Relaxed structures: P4/mmm Sr2Nb5O9(001) on Pbam PbZrO3(001)

4 cells of Sr2Nb5O9(001) on 1 of PbZrO3(001), with [110] along [100]; the film is strained by +0.8% and +0.4% in the plane and −0.2% along its normal. The learned potential PET-MAD placed the film on the substrate, for up to three pairs of terminations. DFT then relaxed up to 6 Å on each side of the interface, with the rest of the substrate held and the rest of the film rigid, and the same atoms of each slab alone.

The interface (20 Nb, 108 O, 24 Pb, 8 Sr and 24 Zr atoms), relaxed in r2SCAN+rVV10:
184
Lattice="5.8805 0 0 0 11.8044 0 0 0 48" pbc="T T F"
Pb 0.816 1.592 6.551
Pb 3.758 4.315 6.55
Pb 1.85 7.668 6.893
O 4.185 7.847 6.855
O 1.24 9.854 6.854
Pb 4.792 10.034 6.888
O 4.606 2.264 7.017
O 1.671 3.641 7.017
O 0.28 0.316 8.444
O 3.228 5.578 8.45
O 0.258 6.092 8.686
O 3.192 11.617 8.682
Zr 4.489 7.271 8.82
Zr 1.544 10.436 8.819
Zr 4.364 1.495 8.955
Zr 1.427 4.406 8.954
O 2.529 8.52 8.96
O 5.467 9.186 8.959
O 2.973 2.888 9.461
O 0.034 3.013 9.459
Pb 1.242 1.542 10.942
Pb 4.179 4.365 10.942
O 4.12 7.146 10.884
O 1.182 10.557 10.883
O 4.71 1.018 10.963
O 1.774 4.884 10.964
Pb 1.685 7.46 10.952
Pb 4.629 10.252 10.954
O 0.182 2.816 12.726
O 3.122 3.086 12.726
O 2.759 8.718 12.726
O 5.699 8.989 12.726
Zr 4.36 1.469 12.991
Zr 1.42 4.433 12.991
Zr 4.46 7.371 12.991
Zr 1.52 10.335 12.991
O 2.94 0 13.171
O 0 5.902 13.171
O 0 0 13.378
O 2.94 5.902 13.378
Pb 1.189 1.45 15.036
O 4.562 1.858 15.036
O 1.622 4.045 15.036
Pb 4.129 4.452 15.036
Pb 1.752 7.352 15.036
O 4.259 7.76 15.036
O 1.319 9.947 15.036
Pb 4.692 10.354 15.036
O 0 0 16.694
O 2.94 5.902 16.694
O 2.94 0 16.901
O 0 5.902 16.901
Zr 4.36 1.469 17.081
Zr 1.42 4.433 17.081
Zr 4.46 7.371 17.081
Zr 1.52 10.335 17.081
O 0.182 2.816 17.347
O 3.122 3.086 17.347
O 2.759 8.718 17.347
O 5.699 8.989 17.347
O 4.705 1.11 19.133
Pb 1.231 1.52 19.133
Pb 4.172 4.382 19.133
O 1.764 4.792 19.133
O 4.116 7.013 19.133
Pb 1.709 7.422 19.133
Pb 4.649 10.284 19.133
O 1.176 10.694 19.133
O 0.182 2.816 20.919
O 3.122 3.086 20.919
O 2.759 8.718 20.919
O 5.699 8.989 20.919
Zr 4.36 1.469 21.184
Zr 1.42 4.433 21.184
Zr 4.46 7.371 21.184
Zr 1.52 10.335 21.184
O 2.94 0 21.364
O 0 5.902 21.364
O 0 0 21.571
O 2.94 5.902 21.571
Pb 1.189 1.45 23.229
O 4.562 1.858 23.229
O 1.622 4.045 23.229
Pb 4.129 4.452 23.229
Pb 1.752 7.352 23.229
O 4.259 7.76 23.229
O 1.319 9.947 23.229
Pb 4.692 10.354 23.229
O 0 0 24.887
O 2.94 5.902 24.887
O 2.94 0 25.093
O 0 5.902 25.09
Zr 4.361 1.461 25.273
Zr 1.42 4.441 25.272
Zr 4.46 7.363 25.272
Zr 1.519 10.343 25.273
O 0.191 2.812 25.547
O 3.13 3.088 25.548
O 2.751 8.716 25.55
O 5.69 8.992 25.549
O 4.706 1.109 27.32
Pb 1.218 1.556 27.336
Pb 4.156 4.344 27.337
O 1.764 4.792 27.32
O 4.117 7.012 27.32
Pb 1.724 7.459 27.337
Pb 4.662 10.247 27.337
O 1.174 10.695 27.32
O 0.188 2.825 29.166
O 3.127 3.074 29.156
O 2.756 8.731 29.155
O 5.696 8.976 29.162
Zr 4.411 1.438 29.384
Zr 1.47 4.463 29.384
Zr 4.411 7.34 29.384
Zr 1.47 10.366 29.384
O 2.939 0 29.692
O 5.88 5.9 29.7
O 2.939 5.903 29.796
O 5.88 11.803 29.803
O 4.42 1.842 31.411
O 1.504 4.058 31.411
O 4.38 7.745 31.41
O 1.457 9.961 31.411
Sr 1.422 1.479 31.453
Sr 4.351 4.421 31.453
Sr 1.528 7.382 31.454
Sr 4.462 10.324 31.454
O 0.001 0 33.187
O 0.001 5.902 33.171
O 2.941 5.9 33.193
O 2.942 11.802 33.178
Nb 4.401 1.492 33.388
Nb 1.46 4.408 33.388
Nb 4.42 7.394 33.388
Nb 1.48 10.31 33.388
O 2.936 2.948 33.522
O 5.876 2.953 33.511
O 0.001 8.853 33.512
O 2.941 8.852 33.521
O 4.41 1.345 35.291
O 1.463 4.556 35.291
O 4.417 7.247 35.291
O 1.47 10.458 35.291
Sr 1.467 1.468 35.509
Sr 4.407 4.431 35.509
Sr 1.474 7.37 35.509
Sr 4.414 10.333 35.509
O 0 -0.001 37.209
O 0 2.949 37.21
O 2.94 2.95 37.209
O 0 5.902 37.209
O 2.94 5.9 37.21
O 0 8.851 37.21
O 2.94 8.853 37.209
O 2.94 11.802 37.21
Nb 4.411 1.474 37.364
Nb 1.471 4.425 37.364
Nb 4.411 7.376 37.364
Nb 1.471 10.327 37.364
O 1.47 1.472 39.279
O 4.411 4.423 39.279
O 1.47 7.375 39.279
O 4.411 10.326 39.279
Nb 2.94 -0.001 39.399
Nb 2.944 2.947 39.397
Nb 0 2.95 39.399
Nb 0.004 5.898 39.397
Nb 2.94 5.901 39.399
Nb 2.944 8.849 39.397
Nb 0 8.852 39.399
Nb 0.004 11.8 39.397
Nb 4.414 1.48 41.333
Nb 1.473 4.432 41.333
Nb 4.414 7.383 41.333
Nb 1.473 10.334 41.333
O 0.002 0.002 41.45
O 2.942 2.953 41.45
O 0.002 5.904 41.45
O 2.942 8.856 41.45
O 2.94 0.001 41.451
O 5.88 2.952 41.451
O 2.94 5.903 41.451
O 5.88 8.854 41.451

The strained slab of P4/mmm Sr2Nb5O9(001) alone (20 Nb, 36 O and 8 Sr atoms), relaxed in r2SCAN+rVV10:
64
Lattice="5.8805 0 0 0 11.8044 0 0 0 23.04" pbc="T T F"
O 4.153 1.734 6.51
O 1.722 4.159 6.509
O 4.153 7.639 6.509
O 1.722 10.063 6.51
Sr 1.61 1.62 6.841
Sr 4.265 4.273 6.84
Sr 1.61 7.524 6.84
Sr 4.266 10.177 6.84
O 5.878 5.898 8.172
O 5.878 11.8 8.175
Nb 4.429 1.451 8.418
O 5.878 2.948 8.414
Nb 1.447 4.444 8.418
O 2.938 5.899 8.403
Nb 4.429 7.353 8.417
O 5.878 8.85 8.413
Nb 1.448 10.346 8.418
O 2.938 11.8 8.405
O 2.937 2.947 8.662
O 2.937 8.849 8.662
O 4.503 1.373 10.354
O 1.374 4.523 10.354
O 4.503 7.275 10.353
O 1.373 10.425 10.354
Sr 1.478 1.476 10.63
Sr 4.406 4.418 10.631
Sr 1.479 7.379 10.63
Sr 4.407 10.32 10.63
O 0.001 2.947 12.293
O 2.941 2.948 12.291
O 0.001 5.899 12.291
O 2.941 5.898 12.293
O 0.001 8.849 12.293
O 2.941 8.851 12.291
O 0.001 11.802 12.291
O 2.941 11.8 12.293
Nb 4.412 1.472 12.446
Nb 1.472 4.423 12.446
Nb 4.412 7.374 12.446
Nb 1.472 10.325 12.446
O 1.471 1.47 14.362
O 4.412 4.421 14.362
O 1.471 7.373 14.362
O 4.412 10.324 14.362
Nb 0.001 2.948 14.482
Nb 2.945 2.945 14.479
Nb 0.005 5.896 14.479
Nb 2.941 5.899 14.482
Nb 2.945 8.847 14.479
Nb 0.001 8.851 14.482
Nb 0.005 11.798 14.479
Nb 2.941 11.802 14.482
Nb 4.415 1.478 16.415
Nb 1.474 4.43 16.415
Nb 4.415 7.381 16.415
Nb 1.474 10.332 16.415
O 0.003 0 16.532
O 0 2.95 16.534
O 2.943 2.951 16.532
O 0.003 5.902 16.532
O 2.941 5.901 16.534
O 0 8.852 16.534
O 2.943 8.854 16.532
O 2.941 11.803 16.534

The interface (20 Nb, 108 O, 24 Pb, 8 Sr and 24 Zr atoms), relaxed in r2SCAN+rVV10:
184
Lattice="5.8805 0 0 0 11.8044 0 0 0 48" pbc="T T F"
Pb 1.123 1.361 6.653
Pb 4.069 4.543 6.661
Pb 1.805 7.257 6.668
Pb 4.75 10.448 6.667
O 4.814 0.945 6.791
O 1.878 4.953 6.792
O 3.997 6.843 6.794
O 1.06 10.867 6.793
O 0.334 2.697 8.473
O 3.272 3.201 8.471
O 2.614 8.608 8.473
O 5.556 9.095 8.467
Zr 4.384 1.483 8.758
Zr 1.443 4.419 8.758
O 5.875 5.896 8.826
Zr 4.435 7.383 8.757
Zr 1.496 10.324 8.758
O 2.944 11.802 8.829
O 2.935 5.903 9.296
O 5.878 11.8 9.297
Pb 1.174 1.439 10.833
O 4.551 1.85 10.821
O 1.608 4.05 10.821
Pb 4.113 4.468 10.833
Pb 1.763 7.347 10.835
O 4.275 7.749 10.82
O 1.337 9.956 10.821
Pb 4.701 10.369 10.835
O 0 0 12.485
O 2.94 5.902 12.485
O 2.94 0 12.692
O 0 5.902 12.692
Zr 4.36 1.469 12.872
Zr 1.42 4.433 12.872
Zr 4.46 7.371 12.872
Zr 1.52 10.335 12.872
O 0.182 2.816 13.137
O 3.122 3.086 13.137
O 2.759 8.718 13.137
O 5.699 8.989 13.137
O 4.705 1.11 14.923
Pb 1.231 1.52 14.923
Pb 4.172 4.382 14.923
O 1.764 4.792 14.923
O 4.116 7.013 14.923
Pb 1.709 7.422 14.923
Pb 4.649 10.284 14.923
O 1.176 10.694 14.923
O 0.182 2.816 16.709
O 3.122 3.086 16.709
O 2.759 8.718 16.709
O 5.699 8.989 16.709
Zr 4.36 1.469 16.974
Zr 1.42 4.433 16.974
Zr 4.46 7.371 16.974
Zr 1.52 10.335 16.974
O 2.94 0 17.155
O 0 5.902 17.155
O 0 0 17.362
O 2.94 5.902 17.362
Pb 1.189 1.45 19.02
O 4.562 1.858 19.02
O 1.622 4.045 19.02
Pb 4.129 4.452 19.02
Pb 1.752 7.352 19.02
O 4.259 7.76 19.02
O 1.319 9.947 19.02
Pb 4.692 10.354 19.02
O 0 0 20.678
O 2.94 5.902 20.678
O 2.94 0 20.885
O 0 5.902 20.885
Zr 4.36 1.469 21.065
Zr 1.42 4.433 21.065
Zr 4.46 7.371 21.065
Zr 1.52 10.335 21.065
O 0.182 2.816 21.33
O 3.122 3.086 21.33
O 2.759 8.718 21.33
O 5.699 8.989 21.33
O 4.705 1.11 23.116
Pb 1.231 1.52 23.116
Pb 4.172 4.382 23.116
O 1.764 4.792 23.116
O 4.116 7.013 23.116
Pb 1.709 7.422 23.116
Pb 4.649 10.284 23.116
O 1.176 10.694 23.116
O 0.179 2.831 24.907
O 3.119 3.07 24.905
O 2.742 8.694 24.905
O 5.684 9.01 24.904
Zr 4.364 1.462 25.166
Zr 1.424 4.439 25.166
Zr 4.463 7.379 25.16
Zr 1.523 10.326 25.16
O 0.041 5.942 25.359
O 2.979 11.765 25.359
O 0.046 0.027 25.56
O 2.987 5.873 25.56
Pb 1.197 1.423 27.168
O 4.575 1.833 27.214
O 1.637 4.068 27.214
Pb 4.138 4.477 27.168
O 4.276 7.776 27.208
O 1.337 9.926 27.207
Pb 1.74 7.362 27.258
Pb 4.682 10.344 27.259
O 0.19 0.158 28.988
O 3.132 5.738 28.991
O 0.213 6.102 29.155
O 3.153 11.601 29.156
Zr 4.362 1.499 29.264
Zr 1.423 4.4 29.264
Zr 4.459 7.402 29.265
Zr 1.52 10.3 29.265
O 5.665 9.072 29.55
O 2.853 2.838 29.631
O 5.794 3.059 29.629
O 2.725 8.63 29.55
O 4.545 1.123 31.302
Sr 1.358 1.47 31.323
Sr 4.298 4.428 31.323
O 1.602 4.774 31.302
O 4.394 7.05 31.299
O 1.451 10.652 31.299
Sr 1.438 7.347 31.361
Sr 4.381 10.355 31.361
O 2.925 2.922 33.078
O 5.865 2.975 33.079
O 2.93 8.845 33.089
O 5.87 8.857 33.09
Nb 4.387 1.46 33.273
Nb 1.447 4.437 33.273
Nb 4.395 7.361 33.28
Nb 1.455 10.341 33.28
O 0.003 5.9 33.366
O 2.943 5.905 33.422
O 0.003 11.797 33.423
O 2.943 11.802 33.364
O 4.411 1.596 35.178
O 1.472 4.301 35.178
O 4.431 7.497 35.184
O 1.491 10.206 35.183
Sr 1.47 1.477 35.394
Sr 4.41 4.419 35.393
Sr 1.476 7.38 35.397
Sr 4.417 10.32 35.397
O 0.01 2.947 37.1
O 2.95 2.949 37.099
O 0.01 5.9 37.099
O 2.95 5.898 37.1
O 0.01 8.849 37.1
O 2.95 8.851 37.099
O 0.01 11.802 37.099
O 2.95 11.8 37.1
Nb 4.421 1.472 37.253
Nb 1.481 4.423 37.253
Nb 4.421 7.374 37.253
Nb 1.481 10.325 37.253
O 1.48 1.471 39.169
O 4.42 4.422 39.169
O 1.48 7.373 39.169
O 4.42 10.324 39.169
Nb 0.009 2.949 39.289
Nb 2.954 2.945 39.286
Nb 0.014 5.896 39.286
Nb 2.95 5.9 39.289
Nb 2.954 8.847 39.286
Nb 0.009 8.851 39.289
Nb 0.014 11.798 39.286
Nb 2.95 11.802 39.289
Nb 4.423 1.479 41.222
Nb 1.483 4.43 41.222
Nb 4.423 7.381 41.222
Nb 1.483 10.332 41.222
O 0.012 0.001 41.339
O 2.949 -0.001 41.341
O 0.009 2.95 41.341
O 2.952 2.952 41.339
O 0.012 5.903 41.339
O 2.949 5.901 41.341
O 0.009 8.852 41.341
O 2.952 8.854 41.339

The interface (20 Nb, 108 O, 24 Pb, 8 Sr and 24 Zr atoms), relaxed in r2SCAN+rVV10:
184
Lattice="5.8805 0 0 0 11.8044 0 0 0 50.4" pbc="T T F"
Pb 0.816 1.592 7.586
Pb 3.758 4.315 7.585
Pb 1.85 7.668 7.928
O 4.185 7.847 7.889
O 1.24 9.854 7.889
Pb 4.792 10.034 7.922
O 4.606 2.264 8.052
O 1.671 3.641 8.051
O 0.28 0.316 9.478
O 3.228 5.578 9.484
O 0.258 6.092 9.72
O 3.192 11.617 9.716
Zr 4.489 7.271 9.855
Zr 1.544 10.436 9.854
Zr 4.364 1.495 9.989
Zr 1.427 4.406 9.988
O 2.529 8.52 9.994
O 5.467 9.186 9.993
O 2.973 2.888 10.495
O 0.034 3.013 10.493
O 4.12 7.146 11.918
O 1.182 10.557 11.917
O 4.71 1.018 11.998
Pb 1.242 1.542 11.976
Pb 4.179 4.365 11.976
O 1.774 4.884 11.999
Pb 1.685 7.46 11.987
Pb 4.629 10.252 11.989
O 0.182 2.816 13.76
O 3.122 3.086 13.76
O 2.759 8.718 13.76
O 5.699 8.989 13.76
Zr 4.36 1.469 14.025
Zr 1.42 4.433 14.025
Zr 4.46 7.371 14.025
Zr 1.52 10.335 14.025
O 2.94 0 14.206
O 0 5.902 14.206
O 0 0 14.413
O 2.94 5.902 14.413
Pb 1.189 1.45 16.07
O 4.562 1.858 16.07
O 1.622 4.045 16.07
Pb 4.129 4.452 16.07
Pb 1.752 7.352 16.07
O 4.259 7.76 16.07
O 1.319 9.947 16.07
Pb 4.692 10.354 16.07
O 0 0 17.728
O 2.94 5.902 17.728
O 2.94 0 17.935
O 0 5.902 17.935
Zr 4.36 1.469 18.116
Zr 1.42 4.433 18.116
Zr 4.46 7.371 18.116
Zr 1.52 10.335 18.116
O 0.182 2.816 18.381
O 3.122 3.086 18.381
O 2.759 8.718 18.381
O 5.699 8.989 18.381
O 4.705 1.11 20.167
Pb 1.231 1.52 20.167
Pb 4.172 4.382 20.167
O 1.764 4.792 20.167
O 4.116 7.013 20.167
Pb 1.709 7.422 20.167
Pb 4.649 10.284 20.167
O 1.176 10.694 20.167
O 0.182 2.816 21.953
O 3.122 3.086 21.953
O 2.759 8.718 21.953
O 5.699 8.989 21.953
Zr 4.36 1.469 22.218
Zr 1.42 4.433 22.218
Zr 4.46 7.371 22.218
Zr 1.52 10.335 22.218
O 2.94 0 22.399
O 0 5.902 22.399
O 0 0 22.606
O 2.94 5.902 22.606
Pb 1.189 1.45 24.263
O 4.562 1.858 24.263
O 1.622 4.045 24.263
Pb 4.129 4.452 24.263
Pb 1.752 7.352 24.263
O 4.259 7.76 24.263
O 1.319 9.947 24.263
Pb 4.692 10.354 24.263
O 0 0 25.921
O 2.94 5.902 25.921
O 2.963 0.005 26.112
O 0.018 5.931 26.173
Zr 4.349 1.52 26.304
Zr 1.414 4.427 26.295
Zr 4.391 7.394 26.302
Zr 1.542 10.373 26.3
O 0.198 2.792 26.513
O 3.123 3.106 26.512
O 2.811 8.763 26.609
O 5.801 8.903 26.644
Pb 1.184 7.532 28.347
O 4.708 1.157 28.365
Pb 1.206 1.675 28.394
O 1.652 4.553 28.38
O 4.486 7.048 28.378
Pb 4.647 10.323 28.407
O 1.207 10.679 28.359
Pb 4.148 4.581 28.525
O 5.854 8.866 29.991
O 0.032 2.948 30.094
O 3.018 5.832 30.326
O 2.977 11.797 30.271
Zr 4.381 1.45 30.375
Zr 1.433 4.456 30.414
Zr 4.346 7.365 30.413
Zr 1.52 10.436 30.364
O 2.968 2.969 30.613
O 2.902 8.858 30.598
O 0.002 0.011 30.716
O 0.029 5.95 30.668
O 4.422 1.508 32.655
O 1.47 4.45 32.67
O 4.417 7.418 32.663
O 1.469 10.356 32.655
Nb 0.005 0.029 32.834
O 1.478 1.507 32.779
Nb 2.955 2.98 32.806
O 4.426 4.454 32.777
Nb 0.008 5.937 32.824
O 1.474 7.411 32.777
Nb 2.935 8.89 32.808
O 4.415 10.355 32.779
Nb 1.48 1.511 34.813
Nb 4.417 1.509 34.786
Nb 1.479 4.457 34.788
Nb 4.417 4.46 34.812
O 2.947 5.935 34.848
Nb 1.477 7.412 34.813
Nb 4.416 7.411 34.787
Nb 1.478 10.358 34.787
Nb 4.414 10.361 34.813
O 2.946 0.032 34.852
O 0.007 2.983 34.853
O 0.005 8.885 34.852
Nb 0.005 0.031 36.784
Nb 2.946 2.982 36.786
Nb 0.005 5.933 36.784
Nb 2.945 8.884 36.786
O 4.418 1.508 36.939
O 1.478 4.459 36.94
O 4.417 7.41 36.938
O 1.477 10.361 36.939
O 1.476 1.506 36.98
O 4.416 4.457 36.979
O 1.475 7.408 36.979
O 4.416 10.36 36.979
Sr 2.958 0.043 38.647
Sr 0.018 2.994 38.647
Sr 2.958 5.945 38.647
Sr 0.018 8.896 38.647
O 5.875 0.02 38.88
O 2.935 2.971 38.88
O 5.875 5.922 38.88
O 2.935 8.873 38.88
Nb 0.011 0.033 40.832
O 1.475 1.502 40.832
O 4.424 1.513 40.832
Nb 2.951 2.985 40.832
O 1.484 4.464 40.832
O 4.415 4.453 40.832
Nb 0.011 5.936 40.832
O 1.475 7.404 40.832
O 4.424 7.415 40.832
Nb 2.951 8.887 40.832
O 1.484 10.367 40.832
O 4.415 10.355 40.832
Sr 2.971 0.042 42.416
Sr 0.03 2.993 42.416
Sr 2.971 5.945 42.416
Sr 0.03 8.896 42.416
O 5.854 0.009 42.772
O 2.914 2.96 42.772
O 5.854 5.911 42.772
O 2.914 8.862 42.772

The strained slab of P4/mmm Sr2Nb5O9(001) alone (20 Nb, 36 O and 8 Sr atoms), relaxed in r2SCAN+rVV10:
64
Lattice="5.8805 0 0 0 11.8044 0 0 0 24" pbc="T T F"
O 1.482 1.504 6.999
O 4.42 1.505 6.999
O 1.481 4.457 6.999
O 4.421 4.456 6.999
O 1.481 7.407 6.999
O 4.422 7.408 6.999
O 1.481 10.358 6.999
O 4.422 10.357 6.999
Nb 0.01 0.031 7.099
Nb 2.95 2.982 7.1
Nb 0.01 5.933 7.1
Nb 2.95 8.884 7.099
Nb 1.481 1.506 9.044
Nb 4.422 1.504 9.044
Nb 1.482 4.455 9.044
Nb 4.421 4.457 9.044
Nb 1.481 7.408 9.044
Nb 4.422 7.407 9.044
Nb 1.482 10.358 9.044
Nb 4.421 10.359 9.044
O 2.951 0.03 9.125
O 0.011 2.981 9.126
O 2.951 5.932 9.126
O 0.011 8.883 9.125
Nb 0.009 0.029 11.05
Nb 2.95 2.98 11.05
Nb 0.009 5.931 11.05
Nb 2.95 8.882 11.05
O 1.48 1.504 11.218
O 4.422 1.506 11.218
O 1.481 4.457 11.219
O 4.42 4.455 11.219
O 1.48 7.406 11.219
O 4.422 7.408 11.218
O 1.481 10.359 11.219
O 4.42 10.357 11.219
Sr 2.962 0.041 12.903
Sr 0.021 2.992 12.903
Sr 2.962 5.943 12.903
Sr 0.021 8.894 12.903
O 5.878 0.018 13.136
O 2.938 2.969 13.136
O 5.878 5.92 13.136
O 2.938 8.871 13.136
Nb 0.015 0.031 15.088
O 1.479 1.5 15.088
O 4.428 1.511 15.088
Nb 2.955 2.982 15.088
O 1.488 4.462 15.088
O 4.419 4.451 15.088
Nb 0.015 5.933 15.088
O 1.479 7.402 15.088
O 4.428 7.413 15.088
Nb 2.955 8.884 15.088
O 1.488 10.364 15.088
O 4.419 10.353 15.088
Sr 2.974 0.04 16.672
Sr 0.034 2.991 16.672
Sr 2.974 5.942 16.672
Sr 0.034 8.893 16.672
O 5.857 0.006 17.028
O 2.917 2.957 17.028
O 5.857 5.909 17.028
O 2.917 8.86 17.028
